Relaxed point defects in RuSTe (P213)

Each is one defect in a periodic cell, named by the atoms that it adds and removes. Nearby atoms may have rearranged, and its site needn't be the most stable one. Unless it was free, the lattice is the bulk crystal's, which may come from another functional.

Ru in place of one Te atom (Ru17S16Te15, charge +4), loosely relaxed in r2SCAN+rVV10:
48
Lattice="6.0352 -6.0352 -6.0352 6.0352 6.0352 -6.0352 6.0352 -6.0352 6.0352" pbc="T T T"
Te 12.813 -0.746 -9.765
Ru 12.141 -3.11 -8.955
Te 9.771 -2.283 -8.34
Te 8.347 -5.284 -6.783
Te 8.332 0.758 -6.78
S 6.741 -2.282 -6.732
S 12.771 -2.293 -6.73
S 6.727 3.778 -6.722
Ru 11.999 -0.079 -6.11
Ru 8.96 -2.915 -5.878
S 9.821 -0.716 -5.369
S 9.78 -6.736 -5.331
Te 11.335 -3.765 -5.304
Te 5.312 2.294 -5.311
Te 12.817 -6.78 -3.756
S 8.315 -3.731 -3.759
S 14.398 -3.741 -3.756
Te 6.767 -0.745 -3.771
Te 12.79 -0.747 -3.74
S 8.333 2.326 -3.721
Ru 15.176 -5.958 -3.115
Ru 9.166 -5.871 -3.083
Ru 9.23 -0.196 -3.065
Ru 3.112 0.07 -3.107
Ru 6.182 -3.107 -2.934
Ru 11.914 -3.062 -2.844
Ru 9.661 -2.452 -2.422
Te 9.788 -8.304 -2.289
S 11.368 -5.353 -2.258
S 5.348 -5.32 -2.302
Te 3.739 -2.291 -2.298
S 5.344 0.714 -2.316
S 11.379 0.677 -2.278
Te 8.341 0.732 -0.752
Te 8.316 -5.284 -0.73
S 6.71 -2.246 -0.716
Ru 9.048 -2.838 -0.161
Ru 12.001 -6.104 -0.092
Ru 5.982 -0.085 -0.088
Ru 12.019 -0.064 -0.069
Ru 8.969 -8.954 0.065
Ru 2.938 -2.916 0.072
Te 11.324 -9.768 0.733
S 9.763 -6.737 0.7
Te 5.307 -3.748 0.737
S 9.799 -0.695 0.672
S 8.342 -3.751 2.324
Ru 6.115 -3.103 3.102

Ru in place of one Te atom (Ru17S16Te15, charge -2), loosely relaxed in r2SCAN+rVV10:
48
Lattice="6.0352 -6.0352 -6.0352 6.0352 6.0352 -6.0352 6.0352 -6.0352 6.0352" pbc="T T T"
Ru 9.153 0.089 -9.127
Ru 12.155 -3.082 -8.97
Te 9.803 -2.263 -8.294
Te 8.325 -5.257 -6.753
Te 8.332 0.765 -6.761
S 6.756 -2.287 -6.726
S 12.792 -2.296 -6.73
Ru 12.006 -0.076 -6.109
Ru 9.003 -2.895 -5.938
S 9.77 -6.735 -5.306
Te 5.324 -3.754 -5.272
Te 11.33 -3.762 -5.269
S 9.782 -0.724 -5.29
Te 6.8 -0.748 -3.76
Te 6.806 -6.751 -3.748
Te 12.822 -6.77 -3.74
S 14.401 -3.736 -3.723
Te 12.797 -0.756 -3.74
S 8.349 2.308 -3.719
S 8.486 -3.589 -3.577
Ru 9.169 -5.937 -3.078
Ru 9.141 0.038 -3.112
Ru 3.098 0.09 -3.085
Ru 12.154 -9.128 -2.916
Ru 6.119 -3.07 -2.904
Ru 12.099 -3.104 -2.925
Te 9.797 -8.295 -2.271
S 5.345 -5.297 -2.3
S 11.36 -5.277 -2.286
Te 3.768 -2.258 -2.268
Ru 9.77 -2.285 -2.278
S 5.348 0.736 -2.308
S 11.354 0.701 -2.291
Te 8.319 -5.258 -0.748
S 6.775 -2.274 -0.713
S 12.76 -2.279 -0.708
Te 8.336 0.737 -0.748
Ru 12.007 -6.113 -0.077
Ru 5.971 -0.08 -0.071
Ru 12.004 -0.075 -0.07
Ru 8.975 -2.921 0.033
Ru 8.999 -8.963 0.089
Ru 2.944 -2.909 0.091
S 9.761 -6.742 0.717
Te 11.326 -3.752 0.725
S 9.779 -0.72 0.689
Te 5.309 -3.753 0.755
S 8.352 -3.734 2.325

Ru in place of one Te atom (Ru17S16Te15, charge -4), loosely relaxed in r2SCAN+rVV10:
48
Lattice="6.0352 -6.0352 -6.0352 6.0352 6.0352 -6.0352 6.0352 -6.0352 6.0352" pbc="T T T"
Ru 9.152 0.09 -9.133
Ru 12.161 -3.088 -8.971
Te 9.827 -2.245 -8.28
Te 8.31 -5.233 -6.762
S 12.811 -2.285 -6.755
Te 8.316 0.778 -6.782
S 6.762 -2.265 -6.744
Ru 12.005 -0.075 -6.114
Ru 9.008 -2.892 -5.93
S 9.791 -6.748 -5.3
Te 5.308 -3.764 -5.25
Te 11.318 -3.775 -5.253
S 9.793 -0.726 -5.288
Te 6.823 -6.771 -3.767
Te 12.835 -6.798 -3.759
Te 6.824 -0.77 -3.774
Te 12.823 -0.782 -3.77
S 14.382 -3.751 -3.744
S 8.329 2.303 -3.746
S 8.503 -3.575 -3.575
Ru 9.163 -5.927 -3.072
Ru 9.156 0.045 -3.106
Ru 3.09 0.097 -3.075
Ru 12.151 -9.143 -2.916
Ru 6.13 -3.078 -2.9
Ru 12.11 -3.119 -2.921
S 5.335 -5.295 -2.285
S 11.343 -5.278 -2.265
Ru 9.789 -2.281 -2.283
S 5.321 0.744 -2.294
S 11.337 0.691 -2.283
Te 9.817 -8.28 -2.246
Te 3.791 -2.238 -2.246
Te 8.31 -5.239 -0.758
Te 8.316 0.757 -0.771
S 6.783 -2.261 -0.72
S 12.759 -2.277 -0.725
Ru 12.005 -6.102 -0.072
Ru 5.975 -0.072 -0.072
Ru 11.998 -0.075 -0.071
Ru 8.962 -2.909 0.041
Ru 8.992 -8.968 0.094
Ru 2.94 -2.908 0.087
S 9.775 -6.753 0.739
S 9.778 -0.724 0.689
Te 5.287 -3.774 0.772
Te 11.303 -3.765 0.751
S 8.332 -3.741 2.319

Ru in place of one Te atom (Ru17S16Te15, charge +1, atomic moments summing to 1 μB), loosely relaxed in r2SCAN+rVV10:
48
Lattice="6.0352 -6.0352 -6.0352 6.0352 6.0352 -6.0352 6.0352 -6.0352 6.0352" pbc="T T T"
Te 9.781 -2.281 -8.345
Te 8.331 -5.278 -6.77
Te 8.328 0.745 -6.772
S 12.777 -2.296 -6.74
S 6.727 3.767 -6.723
Ru 12.007 -0.079 -6.113
Ru 8.977 -2.903 -5.973
Te 5.31 -3.752 -5.298
Te 11.321 -3.749 -5.307
S 9.788 -0.736 -5.342
Te 12.801 -6.77 -3.751
S 14.379 -3.741 -3.752
Te 6.776 -0.763 -3.76
Te 6.779 -6.77 -3.744
S 8.433 -3.666 -3.68
Te 12.792 -0.741 -3.749
S 8.338 2.304 -3.727
Ru 9.151 -5.955 -3.092
Ru 15.17 -5.959 -3.111
Ru 9.199 -0.106 -3.063
Ru 6.096 -3.088 -2.922
Ru 11.983 -3.057 -2.879
Ru 6.107 2.925 -2.938
Te 9.786 -8.321 -2.289
S 5.337 -5.319 -2.309
S 11.344 -5.325 -2.277
Ru 9.724 -2.4 -2.348
Te 3.735 -2.279 -2.3
S 5.342 0.713 -2.32
S 11.374 0.678 -2.287
Te 8.321 -5.288 -0.75
S 12.774 -8.325 -0.71
S 6.733 -2.264 -0.736
Te 8.333 0.726 -0.746
Ru 12.003 -6.109 -0.081
Ru 9.022 -2.863 -0.075
Ru 5.971 -0.071 -0.08
Ru 12.014 -0.076 -0.072
Ru 8.978 -8.971 0.064
Ru 2.95 -2.931 0.065
S 9.76 -6.748 0.695
Te 5.314 -3.752 0.732
Te 11.343 -3.747 0.712
S 3.729 -0.716 0.706
S 9.791 -0.702 0.681
S 8.34 -3.745 2.3
Ru 9.136 -5.962 2.925
Ru 6.105 -3.102 3.098

Ru in place of one Te atom (Ru17S16Te15, charge +3, atomic moments summing to 1 μB), loosely relaxed in r2SCAN+rVV10:
48
Lattice="6.0352 -6.0352 -6.0352 6.0352 6.0352 -6.0352 6.0352 -6.0352 6.0352" pbc="T T T"
Te 9.774 -2.286 -8.347
Te 8.346 -5.278 -6.781
Te 8.33 0.755 -6.776
S 6.741 -2.286 -6.739
S 12.771 -2.293 -6.732
S 6.726 3.783 -6.722
Ru 12 -0.079 -6.113
Ru 8.966 -2.908 -5.929
S 9.808 -0.727 -5.358
Te 11.326 -3.759 -5.306
Te 5.296 -3.734 -5.295
Te 5.319 2.291 -5.312
Te 12.806 -6.775 -3.754
S 14.387 -3.743 -3.755
Te 6.765 -0.756 -3.765
Te 6.782 -6.773 -3.732
S 8.356 -3.688 -3.727
Te 12.791 -0.74 -3.747
S 8.333 2.32 -3.726
Ru 15.171 -5.961 -3.114
Ru 9.165 -5.918 -3.082
Ru 9.228 -0.189 -3.048
Ru 6.14 -3.101 -2.922
Ru 11.936 -3.05 -2.851
Ru 6.109 2.926 -2.926
Ru 9.684 -2.429 -2.396
Te 9.79 -8.311 -2.29
S 5.338 -5.321 -2.308
S 11.358 -5.34 -2.265
Te 3.734 -2.289 -2.3
S 5.344 0.712 -2.317
S 11.376 0.677 -2.277
Te 8.318 -5.289 -0.743
S 6.72 -2.253 -0.721
Te 8.337 0.728 -0.742
Ru 12.004 -6.106 -0.086
Ru 9.054 -2.85 -0.137
Ru 5.976 -0.078 -0.085
Ru 12.018 -0.061 -0.067
Ru 8.97 -8.961 0.061
Ru 2.941 -2.921 0.07
S 9.762 -6.741 0.693
Te 5.309 -3.749 0.735
S 3.737 -0.706 0.704
S 9.802 -0.698 0.676
S 8.343 -3.751 2.307
Ru 9.143 -5.968 2.922
Ru 6.114 -3.104 3.101

Ru in place of one Te atom (Ru17S16Te15, charge -1, atomic moments summing to 1 μB), loosely relaxed in r2SCAN+rVV10:
48
Lattice="6.0352 -6.0352 -6.0352 6.0352 6.0352 -6.0352 6.0352 -6.0352 6.0352" pbc="T T T"
Ru 9.143 0.086 -9.127
Ru 12.152 -3.094 -8.964
Te 9.797 -2.265 -8.31
Te 8.335 0.762 -6.756
Te 8.329 -5.263 -6.749
S 6.751 -2.28 -6.724
S 12.789 -2.288 -6.729
S 6.732 3.768 -6.729
Ru 12.013 -0.068 -6.103
Ru 9.001 -2.895 -5.952
S 9.774 -6.736 -5.31
Te 5.32 -3.746 -5.277
Te 11.333 -3.75 -5.282
S 9.785 -0.724 -5.306
Te 6.794 -0.752 -3.75
Te 6.794 -6.756 -3.742
Te 12.812 -6.766 -3.738
S 14.4 -3.734 -3.729
Te 12.789 -0.742 -3.735
S 8.357 2.3 -3.711
S 8.489 -3.61 -3.612
Ru 9.155 -5.941 -3.079
Ru 9.149 0.016 -3.103
Ru 3.095 0.082 -3.082
Ru 12.152 -9.129 -2.912
Ru 6.118 -3.076 -2.899
Ru 12.078 -3.088 -2.906
Te 9.797 -8.3 -2.272
S 5.341 -5.306 -2.298
S 11.352 -5.292 -2.278
Te 3.764 -2.267 -2.274
Ru 9.781 -2.348 -2.286
S 5.345 0.729 -2.309
S 11.362 0.697 -2.285
Te 8.342 0.74 -0.75
Te 8.328 -5.264 -0.742
S 6.761 -2.261 -0.713
Ru 12.008 -6.101 -0.067
Ru 5.978 -0.065 -0.071
Ru 12.011 -0.07 -0.064
Ru 8.991 -2.89 0.017
Ru 8.993 -8.955 0.086
Ru 2.952 -2.912 0.087
S 9.765 -6.736 0.716
Te 11.337 -3.738 0.723
S 9.781 -0.702 0.693
Te 5.315 -3.743 0.753
S 8.354 -3.733 2.326

Ru in place of one S atom (Ru17S15Te16, charge +2), loosely relaxed in r2SCAN+rVV10:
48
Lattice="6.0352 -6.0352 -6.0352 6.0352 6.0352 -6.0352 6.0352 -6.0352 6.0352" pbc="T T T"
Te 12.796 -0.747 -9.817
Te 9.814 -2.258 -8.337
S 11.345 0.694 -8.346
Te 8.315 0.746 -6.788
S 12.766 -2.309 -6.744
S 6.749 3.72 -6.739
Ru 11.988 -0.096 -6.141
Ru 8.899 -2.955 -5.895
Ru 14.996 -2.934 -5.948
S 9.759 -0.707 -5.357
Te 11.324 -3.777 -5.283
Te 5.304 2.255 -5.292
Te 12.811 -6.798 -3.771
Te 6.775 -0.754 -3.778
Te 12.817 -0.754 -3.774
S 14.402 -3.729 -3.73
Ru 8.391 -3.631 -3.682
S 8.342 2.297 -3.74
Ru 9.109 -5.821 -3.168
Ru 15.174 -5.936 -3.119
Ru 9.118 0.111 -3.124
Ru 6.18 -3.178 -2.971
Ru 12.206 -3.122 -2.936
Ru 6.133 2.918 -2.934
Te 9.788 -8.323 -2.285
S 11.391 -5.341 -2.31
Te 3.745 -2.247 -2.266
S 5.334 0.711 -2.317
S 11.357 0.705 -2.332
Te 9.868 -2.237 -2.216
Te 2.258 0.715 -0.765
Te 8.306 0.744 -0.751
S 12.75 -8.333 -0.733
Te 8.302 -5.275 -0.742
S 6.729 -2.301 -0.698
Ru 11.998 -6.145 -0.1
Ru 5.946 -0.09 -0.096
Ru 11.984 -0.103 -0.103
Ru 2.932 -2.928 0.098
Ru 8.981 -2.946 0.136
Te 11.313 -9.826 0.697
S 9.759 -6.761 0.685
Te 5.295 -3.772 0.727
S 3.724 -0.722 0.684
S 9.755 -0.727 0.7
S 8.358 -3.735 2.317
Ru 9.132 -5.931 2.912
Ru 6.12 -3.117 3.099

Ru in place of one S atom (Ru17S15Te16, charge +4), loosely relaxed in r2SCAN+rVV10:
48
Lattice="6.0352 -6.0352 -6.0352 6.0352 6.0352 -6.0352 6.0352 -6.0352 6.0352" pbc="T T T"
Te 12.793 -0.793 -9.734
Te 9.771 -2.276 -8.342
S 11.347 0.693 -8.299
Te 8.301 0.758 -6.793
S 12.767 -2.301 -6.737
Ru 11.988 -0.096 -6.126
Ru 14.983 -2.92 -5.956
Ru 8.958 3.11 -5.949
Ru 8.989 -2.866 -5.844
S 9.801 -0.677 -5.384
Te 11.371 -3.771 -5.3
Ru 7.857 -4.23 -4.215
Te 12.822 -6.806 -3.773
Te 6.771 -0.724 -3.774
S 8.333 2.283 -3.75
S 14.363 -3.741 -3.723
Te 12.79 -0.776 -3.742
Ru 9.118 0.055 -3.158
Ru 9.173 -5.854 -3.11
Ru 15.177 -5.949 -3.115
Ru 12.118 -3.163 -2.947
Ru 6.206 -3.109 -2.879
Ru 6.107 2.894 -2.915
Te 9.566 -2.487 -2.504
Te 9.774 -8.35 -2.302
S 11.4 -5.367 -2.281
Te 3.723 -2.287 -2.288
S 5.331 0.713 -2.319
S 11.366 0.682 -2.3
Te 2.34 0.741 -0.786
Te 8.329 0.725 -0.774
S 12.741 -8.289 -0.725
Te 8.31 -5.291 -0.701
S 6.676 -2.262 -0.672
S 12.749 -2.287 -0.703
Ru 11.984 -6.125 -0.101
Ru 5.954 -0.094 -0.099
Ru 0.008 -0.001 -0.003
Ru 8.927 -2.949 0.072
Te 11.279 -9.745 0.726
S 9.751 -6.76 0.695
Te 11.304 -3.748 0.717
S 3.76 -0.733 0.675
S 9.756 -0.723 0.677
Te 5.277 -3.776 0.754
S 8.341 -3.732 2.29
Ru 9.15 -5.95 2.912
Ru 6.12 -3.122 3.114

Ru in place of one S atom (Ru17S15Te16, charge -2), loosely relaxed in r2SCAN+rVV10:
48
Lattice="6.0352 -6.0352 -6.0352 6.0352 6.0352 -6.0352 6.0352 -6.0352 6.0352" pbc="T T T"
Te 12.824 -0.754 -9.811
Te 9.811 -2.257 -8.36
S 11.336 0.717 -8.35
Te 8.297 -5.274 -6.794
S 12.758 -2.318 -6.764
Te 8.305 0.75 -6.797
Ru 11.973 -0.094 -6.142
Ru 14.989 -2.961 -5.95
Ru 8.967 -2.89 -6.007
Ru 8.94 3.101 -5.947
Te 11.277 -3.786 -5.28
S 9.758 -0.723 -5.344
Te 12.806 -6.813 -3.77
Ru 8.247 -3.823 -3.831
Te 6.795 -0.81 -3.779
Te 12.788 -0.772 -3.782
S 14.346 -3.748 -3.734
S 8.34 2.274 -3.731
Ru 9.18 -5.995 -3.104
Ru 15.163 -5.947 -3.13
Ru 9.123 0.088 -3.113
Ru 12.156 -3.133 -2.951
Ru 6.121 2.912 -2.964
Ru 6.05 -3.112 -2.887
Te 9.693 -2.374 -2.376
Te 9.794 -8.352 -2.265
S 11.365 -5.343 -2.314
Te 3.709 -2.25 -2.266
S 5.31 0.704 -2.332
S 11.337 0.687 -2.321
Te 8.295 -5.27 -0.793
Te 8.3 0.732 -0.762
S 12.771 -8.336 -0.727
S 6.717 -2.302 -0.709
S 12.751 -2.305 -0.724
Ru 11.991 -6.141 -0.109
Ru 5.942 -0.101 -0.093
Ru 11.991 -0.088 -0.091
Ru 8.958 -2.954 0.095
S 9.743 -6.772 0.687
Te 5.273 -3.777 0.742
Te 11.317 -3.783 0.718
S 3.718 -0.733 0.7
S 9.751 -0.741 0.683
Te 11.311 -9.814 0.751
S 8.335 -3.743 2.277
Ru 9.094 -5.949 2.921
Ru 6.11 -3.138 3.104

Ru in place of one S atom (Ru17S15Te16, charge -4), loosely relaxed in r2SCAN+rVV10:
48
Lattice="6.0352 -6.0352 -6.0352 6.0352 6.0352 -6.0352 6.0352 -6.0352 6.0352" pbc="T T T"
Te 9.827 -2.246 -8.343
S 11.315 0.724 -8.328
Te 8.281 -5.254 -6.806
S 12.773 -2.307 -6.784
Te 8.29 0.76 -6.807
Ru 11.98 -0.097 -6.139
Ru 14.999 -2.97 -5.954
Ru 8.96 -2.891 -6.01
Ru 8.948 3.099 -5.944
Te 5.272 -3.801 -5.265
Te 11.259 -3.8 -5.266
S 9.77 -0.729 -5.334
Te 6.817 -6.802 -3.799
Te 12.82 -6.826 -3.794
Ru 8.243 -3.809 -3.818
S 14.338 -3.755 -3.752
Te 6.81 -0.821 -3.794
Te 12.809 -0.787 -3.794
S 8.326 2.275 -3.74
Ru 9.173 -6 -3.109
Ru 15.158 -5.952 -3.125
Ru 9.124 0.088 -3.118
Ru 12.16 -3.13 -2.951
Ru 6.119 2.92 -2.966
Ru 6.052 -3.115 -2.886
Te 9.701 -2.365 -2.375
S 11.351 -5.325 -2.293
S 5.293 0.724 -2.316
S 11.323 0.699 -2.306
Te 9.815 -8.334 -2.245
Te 3.726 -2.226 -2.24
Te 8.288 -5.259 -0.812
Te 8.278 0.743 -0.78
S 12.771 -8.331 -0.749
S 6.732 -2.293 -0.723
S 12.767 -2.299 -0.747
Ru 11.99 -6.149 -0.099
Ru 5.94 -0.105 -0.092
Ru 11.983 -0.093 -0.096
Ru 8.952 -2.95 0.084
S 9.751 -6.787 0.699
Te 11.295 -3.806 0.736
S 9.759 -0.755 0.699
S 3.735 -0.75 0.706
Te 5.255 -3.8 0.763
S 8.325 -3.747 2.264
Ru 9.095 -5.944 2.917
Ru 6.109 -3.134 3.105

Ru in place of one S atom (Ru17S15Te16, charge +1, atomic moments summing to 1 μB), loosely relaxed in r2SCAN+rVV10:
48
Lattice="6.0352 -6.0352 -6.0352 6.0352 6.0352 -6.0352 6.0352 -6.0352 6.0352" pbc="T T T"
Te 12.804 -0.74 -9.817
Te 9.814 -2.259 -8.344
S 11.338 0.695 -8.345
Te 8.308 0.748 -6.783
S 12.77 -2.305 -6.746
S 6.748 3.725 -6.737
Ru 11.988 -0.09 -6.139
Ru 8.938 -2.955 -5.916
Ru 14.999 -2.939 -5.947
S 9.765 -0.706 -5.355
Te 11.332 -3.783 -5.28
Te 5.308 2.258 -5.293
Te 12.81 -6.794 -3.772
Te 6.782 -0.764 -3.775
Te 12.811 -0.757 -3.773
S 14.398 -3.73 -3.73
Ru 8.357 -3.629 -3.715
S 8.345 2.305 -3.737
Ru 9.127 -5.879 -3.143
Ru 15.171 -5.938 -3.111
Ru 9.128 0.118 -3.115
Ru 6.142 -3.173 -2.942
Ru 12.206 -3.129 -2.932
Ru 6.133 2.923 -2.937
Te 9.791 -8.326 -2.283
S 11.385 -5.335 -2.313
Te 3.739 -2.244 -2.266
Te 9.845 -2.241 -2.251
S 5.333 0.71 -2.323
Te 8.307 -5.273 -0.751
Te 2.261 0.722 -0.764
Te 8.304 0.745 -0.751
S 12.758 -8.337 -0.72
S 6.734 -2.306 -0.693
Ru 11.993 -6.143 -0.099
Ru 5.946 -0.097 -0.098
Ru 11.983 -0.097 -0.106
Ru 2.934 -2.927 0.092
Ru 8.986 -2.947 0.126
Te 11.322 -9.819 0.706
S 9.755 -6.762 0.689
Te 5.295 -3.768 0.737
S 3.722 -0.718 0.692
S 9.754 -0.724 0.701
S 8.359 -3.734 2.304
Ru 9.123 -5.932 2.915
Ru 6.125 -3.111 3.101
S 5.325 -5.323 3.704

Ru in place of one S atom (Ru17S15Te16, charge -1, atomic moments summing to 1 μB), loosely relaxed in r2SCAN+rVV10:
48
Lattice="6.0352 -6.0352 -6.0352 6.0352 6.0352 -6.0352 6.0352 -6.0352 6.0352" pbc="T T T"
Te 12.821 -0.76 -9.81
Te 9.804 -2.271 -8.362
S 11.34 0.691 -8.358
S 12.755 -2.319 -6.756
Te 8.302 0.743 -6.794
Ru 11.981 -0.093 -6.141
Ru 14.985 -2.961 -5.955
Ru 8.941 -2.906 -5.981
Ru 8.94 3.099 -5.954
S 9.76 -0.715 -5.35
Te 11.279 -3.792 -5.289
Te 12.801 -6.816 -3.771
Ru 8.254 -3.731 -3.794
Te 6.794 -0.804 -3.782
Te 12.795 -0.772 -3.78
S 14.357 -3.746 -3.737
S 8.335 2.279 -3.74
Ru 9.176 -5.978 -3.112
Ru 15.162 -5.951 -3.124
Ru 9.131 0.098 -3.114
Ru 12.164 -3.141 -2.954
Ru 6.121 2.907 -2.952
Ru 6.069 -3.138 -2.918
Te 9.782 -8.345 -2.283
S 11.368 -5.346 -2.316
Te 3.702 -2.256 -2.272
Te 9.739 -2.324 -2.334
S 5.317 0.693 -2.331
S 11.345 0.686 -2.326
Te 8.306 -5.28 -0.788
Te 8.297 0.726 -0.762
Te 2.26 0.751 -0.76
S 12.747 -8.335 -0.728
S 6.706 -2.309 -0.707
S 12.752 -2.311 -0.722
Ru 11.987 -6.139 -0.103
Ru 5.938 -0.105 -0.091
Ru 11.988 -0.095 -0.094
Ru 8.956 -2.955 0.1
Te 11.305 -9.823 0.725
S 9.741 -6.775 0.685
Te 5.269 -3.777 0.736
Te 11.316 -3.779 0.725
S 3.708 -0.734 0.695
S 9.748 -0.738 0.688
S 8.34 -3.746 2.281
Ru 9.102 -5.946 2.917
Ru 6.108 -3.138 3.1

Te in place of one Ru atom (Ru15S16Te17, charge +2), relaxed in r2SCAN+rVV10:
48
Lattice="6.0352 -6.0352 -6.0352 6.0352 6.0352 -6.0352 6.0352 -6.0352 6.0352" pbc="T T T"
Ru 9.104 0.108 -9.1
Te 9.797 -2.262 -8.302
Te 14.336 -5.273 -6.785
Te 8.495 -5.232 -6.831
S 6.883 3.457 -6.799
S 12.775 -2.302 -6.73
Te 8.333 0.71 -6.735
Ru 12.01 -0.09 -6.148
Ru 8.998 -2.926 -5.941
Te 11.344 -3.758 -5.297
Te 5.256 -3.589 -5.252
S 9.779 -0.726 -5.327
Te 5.285 2.252 -5.275
S 15.524 -6.81 -5.186
Te 12.783 -6.735 -3.754
Te 6.783 -0.749 -3.758
S 8.366 -3.726 -3.72
S 14.383 -3.73 -3.714
S 8.365 2.292 -3.727
Te 6.835 -6.835 -3.589
Ru 9.152 -5.941 -3.103
Ru 9.131 0.098 -3.123
Ru 6.123 -3.099 -2.925
Ru 12.164 -3.119 -2.938
Ru 6.119 2.909 -2.918
Te 9.803 -8.294 -2.285
S 5.318 -5.308 -2.321
S 11.361 -5.304 -2.303
Te 3.769 -2.268 -2.28
Te 9.806 -2.257 -2.27
S 5.347 0.713 -2.328
S 12.796 -8.332 -0.745
Te 8.329 -5.282 -0.747
S 6.75 -2.278 -0.724
Te 11.907 -0.175 -0.168
Ru 11.987 -6.135 -0.075
Ru 5.943 -0.075 -0.102
Ru 8.961 -8.954 0.083
Ru 2.983 -2.965 0.089
Ru 8.96 -2.931 0.09
S 9.747 -6.738 0.692
Te 5.348 -3.754 0.7
S 3.728 -0.742 0.698
Te 6.786 -6.783 2.254
S 8.354 -3.719 2.299
Ru 9.142 -5.941 2.902
Ru 6.139 -3.059 3.057
S 5.279 -5.178 3.451

Te in place of one Ru atom (Ru15S16Te17, charge +4), loosely relaxed in r2SCAN+rVV10:
48
Lattice="6.0352 -6.0352 -6.0352 6.0352 6.0352 -6.0352 6.0352 -6.0352 6.0352" pbc="T T T"
Te 12.877 -0.808 -9.6
Ru 9.146 0.095 -9.134
Te 9.796 -2.27 -8.309
Te 14.334 -5.268 -6.789
Te 8.509 -5.225 -6.844
Te 8.33 0.715 -6.751
S 6.861 3.485 -6.811
S 6.764 -2.274 -6.748
S 12.774 -2.307 -6.727
Ru 12.006 -0.09 -6.152
Ru 8.988 -2.923 -5.937
Te 11.344 -3.757 -5.296
S 9.773 -0.726 -5.338
Te 5.283 2.256 -5.277
S 15.533 -6.812 -5.212
Te 5.25 -3.567 -5.245
Te 12.836 -0.776 -3.795
Te 6.787 -0.741 -3.755
Te 12.776 -6.765 -3.745
S 8.368 -3.72 -3.726
S 14.387 -3.738 -3.718
S 8.363 2.296 -3.727
Ru 9.144 -5.925 -3.118
Ru 9.148 0.095 -3.12
Ru 6.137 -3.102 -2.921
Ru 12.165 -3.134 -2.926
Ru 6.115 2.911 -2.921
Te 9.794 -8.295 -2.285
S 5.326 -5.314 -2.307
S 11.355 -5.326 -2.297
Te 3.767 -2.271 -2.286
Te 9.796 -2.269 -2.282
S 5.352 0.712 -2.328
Te 8.329 -5.273 -0.746
S 6.736 -2.273 -0.714
Ru 11.986 -6.133 -0.082
Ru 5.946 -0.08 -0.097
Te 11.95 -0.127 -0.13
Ru 8.964 -8.949 0.077
Ru 2.954 -2.933 0.086
Ru 8.955 -2.909 0.089
S 9.749 -6.727 0.691
Te 5.331 -3.757 0.691
S 3.731 -0.718 0.696
S 8.356 -3.73 2.303
Ru 9.139 -5.951 2.897
Ru 6.125 -3.118 3.113
S 5.268 -5.209 3.435

Te in place of one Ru atom (Ru15S16Te17, charge +3, atomic moments summing to 0.9 μB), loosely relaxed in r2SCAN+rVV10:
48
Lattice="6.0352 -6.0352 -6.0352 6.0352 6.0352 -6.0352 6.0352 -6.0352 6.0352" pbc="T T T"
Ru 9.124 0.099 -9.115
Te 9.795 -2.268 -8.306
Te 14.339 -5.271 -6.792
Te 8.499 -5.228 -6.837
S 6.872 3.471 -6.802
S 12.773 -2.305 -6.731
Te 8.333 0.713 -6.742
Ru 12.014 -0.089 -6.148
Ru 8.99 -2.924 -5.939
Te 11.343 -3.754 -5.294
S 9.779 -0.726 -5.335
Te 5.279 2.255 -5.279
S 15.528 -6.809 -5.199
Te 5.251 -3.58 -5.248
Te 12.827 -0.766 -3.786
Te 6.787 -0.747 -3.754
Te 12.78 -6.751 -3.748
S 8.367 -3.722 -3.722
S 14.385 -3.736 -3.714
S 8.363 2.296 -3.729
Te 6.839 -6.838 -3.58
Ru 9.149 -5.934 -3.114
Ru 9.142 0.099 -3.127
Ru 6.128 -3.103 -2.922
Ru 12.165 -3.13 -2.928
Ru 6.115 2.91 -2.923
Te 9.797 -8.295 -2.283
S 5.323 -5.313 -2.313
S 11.358 -5.317 -2.298
Te 3.767 -2.27 -2.283
Te 9.8 -2.262 -2.276
S 5.35 0.712 -2.327
S 12.794 -8.321 -0.728
Te 8.333 -5.276 -0.748
S 6.741 -2.274 -0.72
Ru 11.99 -6.133 -0.074
Ru 5.95 -0.072 -0.097
Te 11.93 -0.149 -0.147
Ru 8.96 -8.951 0.082
Ru 2.968 -2.947 0.086
Ru 8.954 -2.917 0.091
S 9.75 -6.732 0.691
Te 5.339 -3.755 0.693
S 3.733 -0.729 0.693
S 8.353 -3.725 2.301
Ru 9.14 -5.946 2.899
Ru 6.129 -3.089 3.083
S 5.275 -5.195 3.441

Te in place of one Ru atom (Ru15S16Te17, charge +5, atomic moments summing to 0.9 μB), loosely relaxed in r2SCAN+rVV10:
48
Lattice="6.0352 -6.0352 -6.0352 6.0352 6.0352 -6.0352 6.0352 -6.0352 6.0352" pbc="T T T"
Te 12.873 -0.807 -9.599
Ru 9.153 0.096 -9.139
Te 9.797 -2.273 -8.311
Te 14.326 -5.269 -6.799
S 6.774 -2.284 -6.755
S 6.886 3.438 -6.826
S 12.773 -2.307 -6.729
Te 8.333 0.703 -6.749
Ru 12.009 -0.093 -6.147
Ru 8.975 -2.921 -5.94
Te 11.347 -3.757 -5.294
S 9.781 -0.728 -5.336
Te 5.281 2.26 -5.277
S 15.499 -6.813 -5.205
Te 5.248 -3.539 -5.243
Te 12.835 -0.771 -3.793
Te 6.793 -0.74 -3.755
Te 12.77 -6.756 -3.747
S 8.37 -3.724 -3.724
S 14.389 -3.738 -3.72
S 8.364 2.299 -3.728
Ru 9.145 -5.927 -3.118
Ru 9.156 0.1 -3.124
Ru 12.164 -9.142 -2.922
Ru 6.136 -3.106 -2.928
Ru 12.17 -3.128 -2.915
Ru 6.114 2.908 -2.923
Te 9.793 -8.299 -2.283
S 5.331 -5.316 -2.296
S 11.348 -5.327 -2.298
Te 3.766 -2.27 -2.29
Te 9.794 -2.265 -2.283
S 5.351 0.708 -2.329
Te 2.483 0.811 -0.812
Te 8.331 -5.274 -0.744
S 6.729 -2.272 -0.721
Ru 11.986 -6.144 -0.078
Ru 5.937 -0.081 -0.101
Te 11.943 -0.115 -0.128
Ru 8.959 -8.955 0.077
Ru 2.952 -2.92 0.085
Ru 8.959 -2.902 0.094
S 9.746 -6.729 0.692
Te 5.332 -3.76 0.692
S 3.739 -0.72 0.708
S 8.356 -3.727 2.306
Ru 9.137 -5.95 2.898
S 5.269 -5.201 3.437
